Relaxed point defects in ZnAl4S7 (Pmn21)

Each is one defect in a periodic cell, named by the atoms that it adds and removes. Nearby atoms may have rearranged, and its site needn't be the most stable one. Unless it was free, the lattice is the bulk crystal's, which may come from another functional.

S in place of one Al atom (Al31S57Zn8, charge +3), loosely relaxed in r2SCAN+rVV10:
96
Lattice="0 -12.7711 0 0 -6.3855 12.1588 -14.8857 0 0" pbc="T T T"
Zn -0.069 -4.805 0.058
S -9.329 -1.167 1.873
S -3.518 -11.751 2.042
S -11.348 -11.706 2.015
S -5.431 -8.553 2.038
S -12.921 -2.196 2.015
S -5.521 -2.04 2.032
S -14.762 -11.632 2.14
S -13.037 -8.703 2.087
S -9.313 -8.613 2.062
S -1.732 -8.44 2.105
S -11.38 -5.525 2.087
S -3.737 -5.328 2.088
S -1.777 -2.106 2.102
S -0.054 -5.363 2.23
Al -3.595 -13.907 2.836
S -13.009 -10.602 2.796
Al -3.591 -7.48 2.814
Al -1.909 -4.164 2.839
Al -1.859 -10.456 2.865
Al -11.125 -7.607 2.878
Al -13.103 -4.209 2.873
Al -11.297 -13.911 2.98
Zn -7.352 -8.013 3.019
Zn -7.39 -14.136 3.051
S -9.495 -3.967 4.787
S -9.445 -10.6 4.993
S -3.797 -13.857 5.118
S -1.88 -10.798 5.078
S -5.593 -10.681 5.055
S -3.707 -7.435 5.108
S -11.005 -7.33 5.116
S -5.723 -4.304 5.129
S -13.062 -4.248 5.116
S -2.022 -4.235 5.099
S -11.293 -13.593 5.236
S -7.364 -7.425 5.19
S -7.468 -13.744 5.262
Al -11.087 -5.119 5.745
Al -9.187 -8.578 5.805
Al -5.513 -8.636 5.817
Al -3.896 -5.271 5.847
Al -5.639 -15.017 5.858
Al -9.374 -14.826 5.856
Al -3.84 -11.704 5.867
Al -11.083 -11.464 6.121
S -12.895 -9.809 6.058
Zn -0.12 -4.804 6.092
Zn -0.105 -10.802 6.387
S -12.972 -8.856 7.961
S -11.221 -5.376 8.04
S -9.348 -14.997 8.116
S -5.492 -14.954 8.122
S -13.038 -14.896 8.149
S -9.279 -8.645 8.07
S -5.411 -8.602 8.08
S -3.68 -5.403 8.143
S -1.805 -14.921 8.151
S -3.703 -11.769 8.161
S -1.719 -8.596 8.196
S -0.009 -5.4 8.262
S -0.074 -11.888 8.36
S -11.096 -11.808 8.374
Al -11.076 -7.52 8.715
Al -13.069 -16.961 8.837
Al -1.879 -16.973 8.874
Al -3.618 -13.941 8.891
Al -3.558 -7.56 8.872
Al -11.203 -14.038 8.957
Al -13.068 -10.913 9.049
Al -1.906 -10.63 8.992
Zn -7.408 -14.459 9.136
Zn -7.32 -8.09 9.094
S -11.222 -7.489 10.996
S -12.955 -16.992 11.116
S -1.96 -17.041 11.148
S -9.255 -17.13 11.203
S -5.643 -17.108 11.223
S -11.108 -13.876 11.25
S -3.755 -13.843 11.191
S -12.978 -10.657 11.247
S -5.672 -10.684 11.203
S -1.991 -10.657 11.234
S -7.44 -7.451 11.222
S -3.741 -7.478 11.172
S -7.435 -13.883 11.308
S -9.222 -10.648 11.534
Al -11.114 -18.087 11.764
Al -3.824 -18.09 11.908
Al -9.261 -15.06 11.942
Al -5.556 -15.042 11.931
Al -5.591 -8.623 11.922
Al -9.329 -8.512 11.929
Zn -0.015 -17.531 12.047
Al -11.077 -11.696 11.988
Al -3.885 -11.687 11.951

S in place of one Al atom (Al31S57Zn8, charge +1), loosely relaxed in r2SCAN+rVV10:
96
Lattice="0 -12.7711 0 0 -6.3855 12.1588 -14.8857 0 0" pbc="T T T"
Zn -14.81 -11.147 0.04
Zn -0.007 -4.74 0.019
S -10.663 -11.919 1.98
S -9.459 -8.596 2.01
S -11.317 -5.426 2.029
S -9.337 -2.48 2.048
S -13.009 -2.095 2.04
S -5.475 -2.053 2.049
S -3.597 -11.717 2.09
S -5.534 -8.47 2.057
S -1.86 -8.397 2.097
S -3.707 -5.268 2.091
S -0.013 -5.292 2.198
S -1.761 -2.053 2.156
S -14.827 -11.507 2.355
S -13.317 -8.418 2.435
Al -11.107 -13.962 2.696
Al -3.685 -7.417 2.844
Al -13.05 -4.121 2.836
Al -3.598 -13.878 2.868
S -13.074 -10.355 2.943
Al -1.952 -10.402 2.908
Al -11.196 -7.494 2.888
Al -1.864 -4.13 2.856
Zn -7.51 -8.065 3.03
Zn -7.466 -1.728 3.025
S -11.16 -13.833 5.037
S -9.316 -10.658 5.05
S -5.674 -10.65 5.137
S -2.022 -10.591 5.141
S -11.102 -7.428 5.142
S -3.784 -7.404 5.131
S -12.969 -4.299 5.094
S -9.274 -4.274 5.139
S -5.636 -4.274 5.146
S -1.932 -4.283 5.118
S -7.464 -13.832 5.177
S -3.774 -13.806 5.153
S -13.017 -10.431 5.185
S -7.468 -7.447 5.192
Al -9.325 -14.97 5.838
Al -11.076 -11.694 5.791
Al -5.618 -14.984 5.867
Al -3.896 -11.653 5.902
Al -9.277 -8.635 5.872
Al -5.606 -8.588 5.864
Al -11.071 -5.244 5.883
Al -3.831 -5.242 5.899
Zn -0.096 -11.064 6.134
Zn -0.003 -4.761 6.15
S -9.38 -14.853 8.099
S -5.525 -14.869 8.132
S -11.272 -11.781 8.084
S -13.039 -8.557 8.083
S -9.348 -8.575 8.124
S -5.507 -8.453 8.126
S -13.092 -14.955 8.205
S -1.812 -14.873 8.223
S -3.71 -11.722 8.186
S -1.805 -8.494 8.182
S -11.208 -5.396 8.164
S -3.661 -5.32 8.194
S -0.04 -11.739 8.26
S -14.877 -5.353 8.321
Al -1.829 -16.932 8.949
Al -11.288 -13.939 8.88
Al -3.637 -13.894 8.919
Al -13.056 -10.593 8.885
Al -1.885 -10.546 8.924
Al -11.231 -7.575 8.871
Al -3.609 -7.491 8.908
Al -13.005 -16.996 8.984
Zn -7.456 -14.377 9.138
Zn -7.44 -8.017 9.16
S -9.235 -17.047 11.019
S -9.259 -10.782 11.132
S -12.958 -10.693 11.142
S -11.07 -7.548 11.149
S -5.605 -17.068 11.23
S -1.878 -17.062 11.236
S -11.173 -13.881 11.187
S -3.781 -13.816 11.216
S -5.641 -10.661 11.211
S -1.949 -10.661 11.184
S -3.74 -7.434 11.207
S -12.844 -17.165 11.259
S -7.463 -13.847 11.322
S -7.456 -7.485 11.338
Al -10.872 -18.184 11.943
Al -9.315 -15.05 11.877
Al -5.599 -15.004 11.95
Al -11.074 -11.713 11.883
Al -3.843 -11.649 11.95
Al -9.265 -8.743 11.935
Al -3.797 -18.046 11.951
Al -5.569 -8.607 11.951

S in place of one Al atom (Al31S57Zn8, charge -1), loosely relaxed in r2SCAN+rVV10:
96
Lattice="0 -12.7711 0 0 -6.3855 12.1588 -14.8857 0 0" pbc="T T T"
Zn 0.001 -4.762 0.025
Zn -12.982 -10.328 1.392
S -11.089 -11.659 1.891
S -13.071 -2.119 1.939
S -9.407 -8.483 1.994
S -5.514 -8.46 2.042
S -13.193 -8.234 2.028
S -9.43 -2.087 1.998
S -5.528 -2.095 2.037
S -3.698 -11.702 2.077
S -1.82 -8.48 2.098
S -11.152 -5.266 2.069
S -3.675 -5.328 2.09
S -1.829 -2.067 2.115
S -14.819 -11.666 2.21
S -0.009 -5.277 2.205
Al -11.336 -13.757 2.678
Al -11.312 -7.466 2.728
Al -3.65 -13.853 2.811
Al -1.886 -10.537 2.827
Al -3.617 -7.493 2.833
Al -13.013 -4.131 2.794
Al -1.865 -4.126 2.844
Zn -7.473 -8 3.008
Zn -7.493 -1.603 2.99
S -13.929 -12.413 3.898
S -11.155 -13.785 5.01
S -13.147 -10.73 4.965
S -11.138 -7.399 5.049
S -3.791 -13.801 5.113
S -9.374 -10.634 5.06
S -2.021 -10.594 5.097
S -3.784 -7.413 5.126
S -9.286 -4.257 5.116
S -5.627 -4.282 5.141
S -1.94 -4.268 5.102
S -12.967 -4.22 5.064
S -7.464 -13.82 5.173
S -5.69 -10.659 5.155
S -7.464 -7.437 5.183
Al -9.334 -14.957 5.802
Al -5.614 -14.986 5.842
Al -11.145 -11.652 5.812
Al -9.332 -8.58 5.804
Al -11.101 -5.245 5.835
Al -3.873 -11.644 5.867
Al -5.607 -8.589 5.85
Al -3.816 -5.248 5.902
Zn -14.884 -4.687 6.144
Zn -0.138 -11.031 6.219
S -13.044 -8.58 8.017
S -5.525 -14.864 8.105
S -9.392 -14.825 8.066
S -11.256 -11.748 8.104
S -9.365 -8.506 8.065
S -5.508 -8.47 8.111
S -11.254 -5.369 8.122
S -13.086 -14.912 8.228
S -1.838 -14.93 8.219
S -3.7 -11.742 8.164
S -1.822 -8.517 8.176
S -3.651 -5.34 8.184
S -0.052 -11.748 8.325
S -0.001 -5.311 8.281
Al -11.272 -7.544 8.813
Al -11.28 -13.903 8.893
Al -3.626 -13.912 8.912
Al -13.061 -10.584 8.891
Al -1.901 -10.555 8.946
Al -3.615 -7.492 8.913
Al -13.048 -16.956 9.024
Al -1.839 -16.957 9.099
Zn -7.46 -14.399 9.112
Zn -7.448 -7.995 9.104
S -9.189 -17.028 11.044
S -12.951 -10.685 11.147
S -11.065 -7.52 11.085
S -12.991 -17.378 11.22
S -5.6 -17.075 11.23
S -11.115 -13.834 11.178
S -3.76 -13.828 11.206
S -9.234 -10.735 11.181
S -5.635 -10.678 11.219
S -1.953 -10.663 11.202
S -3.775 -7.435 11.193
S -1.754 -17.224 11.284
S -7.427 -13.839 11.284
S -7.446 -7.473 11.284
Al -10.953 -18.112 11.777
Al -3.71 -17.99 11.892
Al -9.28 -15.019 11.889
Al -5.577 -15.018 11.933
Al -11.059 -11.669 11.937
Al -9.281 -8.672 11.9
Al -5.576 -8.607 11.925
Al -3.836 -11.67 11.958

S in place of one Al atom (Al31S57Zn8, charge -3), loosely relaxed in r2SCAN+rVV10:
96
Lattice="0 -12.7711 0 0 -6.3855 12.1588 -14.8857 0 0" pbc="T T T"
S -12.928 -2.247 1.686
Zn -13.175 -10.408 1.78
S -3.756 -11.733 2.043
S -11.22 -11.607 2.031
S -1.861 -8.573 2.011
S -9.423 -8.487 2.035
S -5.538 -8.435 2.011
S -3.637 -5.367 2.015
S -5.582 -2.125 2.043
S -1.917 -2.121 1.976
S -11.164 -5.305 2.056
S 0 -5.275 2.109
S -9.507 -1.864 2.093
S -0.057 -11.872 2.22
S -13.247 -8.243 2.162
Al -13.005 -4.153 2.73
Al -3.684 -13.886 2.765
Al -11.614 -13.673 2.834
Al -1.906 -10.615 2.827
Al -11.339 -7.47 2.769
Al -3.604 -7.528 2.784
Al -1.844 -4.148 2.767
Zn -7.529 -14.311 3.009
Zn -7.488 -7.994 3.022
S -14.263 -12.965 3.865
S -1.906 -4.286 5.035
S -12.946 -4.161 5.014
S -3.772 -13.799 5.066
S -11.18 -13.695 5.115
S -9.187 -10.612 5.128
S -5.598 -10.636 5.106
S -1.91 -10.587 5.07
S -3.776 -7.404 5.077
S -11.089 -7.32 5.08
S -5.592 -4.256 5.115
S -9.274 -4.191 5.137
S -7.448 -13.788 5.206
S -7.437 -7.406 5.19
Zn -14.715 -11.558 5.651
Al -5.599 -14.96 5.828
Al -9.354 -14.89 5.823
Al -3.761 -11.617 5.797
S -12.81 -10.229 5.757
Al -9.316 -8.551 5.824
Al -5.593 -8.581 5.839
Al -11.033 -11.531 5.906
Al -11.09 -5.175 5.864
Al -3.784 -5.244 5.859
Zn -14.847 -4.61 6.124
S -0.01 -11.767 8.026
S -1.868 -14.942 8.15
S -9.414 -14.82 8.095
S -5.538 -14.849 8.092
S -3.677 -11.738 8.097
S -5.57 -8.453 8.104
S -1.877 -8.524 8.083
S -9.45 -8.419 8.085
S -3.645 -5.365 8.139
S -11.029 -11.678 8.207
Al -13.012 -10.465 8.155
S -11.238 -5.257 8.156
S -13.074 -14.832 8.256
S -14.863 -5.224 8.259
S -13.26 -8.293 8.494
Al -1.782 -10.606 8.771
Al -3.627 -13.89 8.859
Al -11.279 -13.805 8.946
Al -3.637 -7.529 8.887
Al -11.33 -7.423 8.91
Al -1.854 -16.955 9.059
Al -13.035 -16.868 9.084
Zn -7.48 -14.383 9.104
Zn -7.519 -8.027 9.144
S -12.955 -10.895 10.85
S -1.866 -10.729 11.057
S -1.779 -17.232 11.237
S -5.602 -17.055 11.194
S -9.176 -17.041 11.204
S -11.076 -13.822 11.221
S -3.754 -13.826 11.152
S -5.59 -10.681 11.194
S -11.038 -7.388 11.165
S -3.806 -7.436 11.165
S -13.001 -17.192 11.286
S -7.42 -13.82 11.278
S -9.23 -10.651 11.335
S -7.45 -7.475 11.313
Al -11.03 -18.005 11.905
Al -3.726 -17.996 11.866
Al -9.273 -14.993 11.929
Al -5.573 -14.998 11.902
Al -3.752 -11.652 11.872
Al -11.133 -11.608 11.896
Al -5.594 -8.619 11.928
Al -9.33 -8.586 12.034
Zn -14.761 -11.17 12.057

S in place of one Al atom (Al31S57Zn8, charge -2, atomic moments summing to 0.7 μB), loosely relaxed in r2SCAN+rVV10:
96
Lattice="0 -12.7711 0 0 -6.3855 12.1588 -14.8857 0 0" pbc="T T T"
Zn -13.073 -10.398 1.719
S -13.005 -2.175 1.86
S -11.142 -11.662 1.965
S -9.423 -8.491 2.015
S -5.531 -8.448 2.03
S -13.201 -8.218 1.994
S -5.544 -2.127 2.041
S -9.437 -2.044 2.031
S -3.744 -11.721 2.069
S -1.849 -8.518 2.056
S -11.155 -5.287 2.063
S -3.655 -5.343 2.051
S -1.854 -2.091 2.063
S -0.007 -5.279 2.17
S -0.045 -11.776 2.27
Al -11.375 -13.761 2.745
Al -3.662 -13.873 2.79
Al -11.332 -7.476 2.752
Al -3.619 -7.505 2.812
Al -13.005 -4.151 2.779
Al -1.859 -4.137 2.82
Al -1.933 -10.555 2.857
Zn -7.488 -8.004 3.02
Zn -7.494 -1.602 3.014
S -14.214 -12.724 3.933
S -3.778 -13.802 5.09
S -11.164 -13.737 5.053
S -5.649 -10.653 5.13
S -1.989 -10.547 5.11
S -12.891 -10.387 5.13
S -11.108 -7.379 5.065
S -3.782 -7.408 5.105
S -5.613 -4.272 5.132
S -1.925 -4.282 5.082
S -12.967 -4.219 5.054
S -9.292 -4.228 5.131
S -7.456 -13.814 5.194
S -9.228 -10.647 5.156
S -7.446 -7.415 5.187
Al -5.603 -14.977 5.839
Al -9.355 -14.924 5.813
Al -3.82 -11.63 5.83
Al -11.132 -11.543 5.804
Zn -14.829 -11.349 5.838
Al -9.308 -8.578 5.821
Al -5.601 -8.59 5.842
Al -11.099 -5.227 5.86
Al -3.806 -5.25 5.889
Zn -14.875 -4.681 6.155
S -5.534 -14.865 8.103
S -9.403 -14.837 8.081
S -11.193 -11.718 8.127
S -3.687 -11.745 8.13
S -0.007 -11.748 8.125
S -5.516 -8.479 8.107
S -1.831 -8.509 8.143
S -9.386 -8.449 8.085
S -13.083 -14.898 8.246
S -1.852 -14.945 8.195
S -13.094 -8.487 8.153
S -3.654 -5.358 8.17
S -11.258 -5.329 8.15
S -14.881 -5.293 8.294
Al -13.058 -10.582 8.787
Al -1.828 -10.588 8.815
Al -11.281 -13.863 8.893
Al -3.628 -13.908 8.886
Al -11.289 -7.499 8.869
Al -3.616 -7.516 8.91
Al -1.852 -16.966 9.089
Al -13.05 -16.932 9.084
Zn -7.473 -14.395 9.109
Zn -7.455 -7.999 9.109
S -9.202 -17.041 11.122
S -12.963 -10.738 11.076
S -1.917 -10.726 11.094
S -11.072 -7.468 11.137
S -5.611 -17.073 11.225
S -11.104 -13.826 11.178
S -3.766 -13.838 11.179
S -9.237 -10.698 11.221
S -5.617 -10.685 11.203
S -3.785 -7.444 11.191
S -13.013 -17.272 11.286
S -1.776 -17.228 11.271
S -7.436 -13.837 11.283
S -7.443 -7.476 11.291
Al -11.014 -18.059 11.844
Al -3.724 -17.998 11.889
Al -9.291 -15.012 11.909
Al -5.586 -15.015 11.924
Al -11.073 -11.66 11.923
Al -3.802 -11.672 11.911
Al -9.3 -8.636 11.938
Al -5.583 -8.62 11.927
Zn -14.875 -11.163 12.142

S in place of one Al atom (Al31S57Zn8, atomic moments summing to 0.7 μB), relaxed in r2SCAN+rVV10:
96
Lattice="0 -12.7711 0 0 -6.3855 12.1588 -14.8857 0 0" pbc="T T T"
Zn -0.005 -4.74 0.022
Zn -14.879 -11.296 0.109
S -10.639 -11.889 1.974
S -9.444 -8.537 2.028
S -5.525 -8.505 2.039
S -5.501 -2.172 2.048
S -3.781 -11.74 2.074
S -1.837 -8.539 2.055
S -3.673 -5.367 2.078
S -11.25 -5.34 2.052
S -9.354 -2.447 2.061
S -13.018 -2.073 2.062
S -1.831 -2.112 2.085
S -14.879 -5.291 2.197
S -0.135 -11.87 2.253
S -13.256 -8.305 2.574
Al -11.126 -13.907 2.697
Al -3.647 -13.899 2.811
Al -1.906 -10.612 2.779
Al -3.622 -7.532 2.816
Al -1.872 -4.164 2.837
Al -13.032 -4.104 2.835
Al -11.189 -7.423 2.907
Zn -7.48 -8.06 3.031
Zn -7.473 -1.714 3.014
S -12.88 -10.205 3.156
S -11.163 -13.772 5.049
S -3.777 -13.828 5.11
S -5.66 -10.674 5.146
S -9.274 -10.633 5.096
S -2.004 -10.639 5.063
S -3.757 -7.436 5.112
S -12.958 -4.284 5.096
S -5.637 -4.291 5.132
S -1.937 -4.291 5.1
S -7.455 -13.817 5.166
S -11.047 -7.378 5.169
S -7.423 -7.438 5.194
S -9.274 -4.228 5.166
S -12.964 -10.344 5.274
Al -5.617 -14.993 5.84
Al -9.336 -14.917 5.838
Al -11.064 -11.631 5.825
Al -3.854 -11.671 5.863
Al -9.247 -8.598 5.887
Al -5.579 -8.61 5.855
Al -3.83 -5.271 5.869
Al -11.063 -5.21 5.919
Zn -0.087 -11.057 6.095
Zn -0.001 -4.746 6.133
S -5.536 -14.868 8.107
S -9.387 -14.788 8.098
S -11.263 -11.736 8.118
S -9.349 -8.52 8.136
S -5.508 -8.482 8.122
S -13.092 -14.928 8.235
S -1.828 -14.894 8.183
S -3.692 -11.739 8.157
S -0.014 -11.717 8.241
S -13.066 -8.485 8.176
S -1.812 -8.507 8.172
S -11.213 -5.349 8.195
S -3.67 -5.347 8.163
S -14.882 -5.333 8.3
Al -1.852 -16.946 8.939
Al -11.296 -13.896 8.908
Al -3.64 -13.908 8.894
Al -1.874 -10.565 8.903
Al -13.055 -10.545 8.903
Al -11.236 -7.528 8.902
Al -3.616 -7.51 8.901
Al -13.028 -16.971 9.022
Zn -7.455 -14.365 9.137
Zn -7.429 -8.009 9.164
S -9.286 -17.005 11.016
S -9.256 -10.741 11.138
S -5.631 -17.071 11.173
S -1.909 -17.109 11.198
S -11.173 -13.84 11.212
S -3.785 -13.845 11.189
S -12.956 -10.67 11.16
S -5.629 -10.695 11.194
S -1.946 -10.701 11.165
S -11.061 -7.51 11.171
S -3.762 -7.453 11.194
S -12.925 -17.178 11.281
S -7.46 -13.841 11.321
S -7.44 -7.483 11.344
Al -3.833 -18.057 11.932
Al -9.324 -15.021 11.9
Al -5.607 -15.025 11.932
Al -11.065 -11.672 11.909
Al -3.835 -11.687 11.942
Al -5.573 -8.643 11.946
Al -10.93 -18.134 11.959
Al -9.269 -8.705 11.953

S in place of one Al atom (Al31S57Zn8, charge +2, atomic moments summing to 0.7 μB), loosely relaxed in r2SCAN+rVV10:
96
Lattice="0 -12.7711 0 0 -6.3855 12.1588 -14.8857 0 0" pbc="T T T"
Zn -0.118 -11.337 0.036
Zn -0.056 -4.795 0.052
S -9.353 -1.51 1.927
S -11.167 -11.607 2.047
S -5.414 -8.549 2.025
S -5.532 -2.173 2.042
S -13 -2.089 2.039
S -1.848 -2.12 2.044
S -3.753 -11.741 2.067
S -12.895 -8.63 2.108
S -1.714 -8.555 2.079
S -9.278 -8.509 2.062
S -11.271 -5.358 2.077
S -3.672 -5.387 2.082
S -0.151 -11.973 2.166
S -0.002 -5.324 2.228
Al -3.657 -13.904 2.796
Al -1.868 -10.628 2.775
Al -3.525 -7.551 2.799
Al -1.887 -4.163 2.831
Al -11.319 -13.799 2.916
S -12.755 -10.479 2.895
Al -11.085 -7.466 2.863
Al -13.061 -4.124 2.852
Zn -7.403 -14.268 3.047
Zn -7.311 -7.983 3.024
S -9.397 -4.024 4.931
S -3.783 -13.845 5.093
S -5.607 -10.677 5.092
S -1.931 -10.699 5.062
S -9.353 -10.585 5.051
S -3.687 -7.44 5.097
S -10.984 -7.284 5.116
S -5.678 -4.293 5.117
S -13.019 -4.197 5.106
S -1.991 -4.229 5.091
S -7.447 -13.749 5.234
S -11.26 -13.573 5.197
S -7.336 -7.397 5.196
Al -5.617 -15.004 5.846
Al -5.502 -8.625 5.823
Al -9.176 -8.538 5.805
Al -3.861 -5.277 5.834
Al -11.077 -5.097 5.806
Al -9.361 -14.811 5.852
Al -3.823 -11.691 5.854
S -12.873 -9.801 5.989
Al -11.068 -11.438 6.073
Zn -0.073 -4.741 6.099
Zn -0.088 -10.851 6.279
S -12.982 -8.843 7.923
S -9.349 -14.939 8.116
S -5.497 -14.939 8.11
S -9.29 -8.584 8.072
S -5.427 -8.596 8.09
S -11.266 -5.36 8.092
S -3.695 -5.403 8.133
S -13.044 -14.905 8.196
S -1.814 -14.941 8.158
S -3.702 -11.773 8.154
S -1.736 -8.579 8.21
S -0.073 -11.872 8.296
S -11.117 -11.794 8.332
S -0.026 -5.388 8.253
Al -11.107 -7.505 8.746
Al -13.109 -16.96 8.926
Al -1.898 -16.992 8.9
Al -3.617 -13.943 8.884
Al -3.576 -7.556 8.882
Al -11.212 -14.007 8.964
Al -13.076 -10.889 9.006
Al -1.9 -10.63 8.96
Zn -7.407 -14.425 9.131
Zn -7.335 -8.065 9.101
S -11.215 -7.465 11.029
S -13.078 -17.065 11.196
S -9.32 -17.084 11.177
S -5.681 -17.096 11.187
S -1.995 -17.104 11.155
S -3.752 -13.863 11.179
S -5.656 -10.717 11.202
S -1.978 -10.693 11.206
S -12.987 -10.635 11.213
S -7.442 -7.459 11.243
S -3.783 -7.485 11.174
S -7.433 -13.866 11.304
S -11.121 -13.847 11.257
S -9.241 -10.649 11.343
Al -11.165 -18.045 11.813
Al -3.882 -18.094 11.918
Al -9.271 -15.027 11.948
Al -5.566 -15.044 11.92
Al -5.607 -8.657 11.929
Al -9.335 -8.546 11.901
Al -11.071 -11.658 11.954
Al -3.863 -11.713 11.952
